Relaxed surfaces of Li3SrP2 (C2/m)

Miller indices refer to the conventional cell with roughly a = 15.1 Å, b = 4.2 Å, c = 7.6 Å, beta = 115.4°. A slab's termination, or an adsorbate's site, needn't be the most stable one. Unless it was free, the lattice is the bulk crystal's, which may come from another functional.

A (20-1) slab (12 Li, 8 P and 4 Sr atoms), relaxed in r2SCAN:
24
Lattice="4.236 0 0 2.118 8.0927 0 0 0 28.0959" pbc="T T F"
Li 2.118 3.793 7.782
P 4.236 4.263 8.934
Li 4.236 1.829 9.059
Sr 2.118 6.581 9.497
P 2.118 0.779 9.916
Li 2.118 3.337 10.333
Li 4.236 4.83 11.453
P 4.236 7.388 11.634
Sr 4.236 1.543 12.23
Li 2.118 6.465 12.746
P 2.118 3.918 12.875
Li 4.236 4.3 14.027
Li 4.236 7.775 14.069
P 4.236 0.064 15.221
Li 2.118 5.611 15.349
Sr 2.118 2.44 15.866
P 4.236 4.687 16.462
Li 4.236 7.245 16.643
Li 4.236 0.646 17.763
P 4.236 3.204 18.18
Sr 2.118 5.494 18.599
Li 2.118 2.154 19.037
P 4.236 7.812 19.162
Li 4.236 0.19 20.313

A (201) slab (18 Li, 12 P and 6 Sr atoms), relaxed in r2SCAN:
36
Lattice="4.236 0 0 2.118 12.8144 0 0 0 26.8439" pbc="T T F"
Li 2.118 4.339 7.959
Sr 2.118 7.911 8.053
P 4.236 5.701 8.405
Li 4.236 0.495 8.639
Li 4.236 3.17 9.02
P 2.118 10.805 9.355
P 2.118 2.111 9.468
Li 4.236 9.801 9.592
Li 4.236 12.269 10.035
P 4.236 7.279 10.068
Sr 2.118 5.09 10.946
Li 2.118 8.514 11.043
Li 2.118 11.117 11.787
Sr 4.236 1.521 11.872
Li 4.236 7.112 12.67
P 4.236 12.158 12.653
Li 4.236 9.729 13.065
P 4.236 4.6 13.278
P 2.118 8.537 13.566
Li 2.118 3.408 13.779
P 2.118 0.979 14.191
Li 2.118 6.025 14.174
Sr 2.118 11.616 14.972
Li 4.236 2.02 15.057
Li 4.236 4.623 15.801
Sr 4.236 8.047 15.898
Li 2.118 0.868 16.809
P 2.118 5.858 16.776
Li 2.118 3.336 17.252
P 4.236 11.026 17.376
P 4.236 2.332 17.489
Li 2.118 9.967 17.824
Li 2.118 12.642 18.205
P 2.118 7.436 18.438
Sr 4.236 5.225 18.791
Li 4.236 8.797 18.885
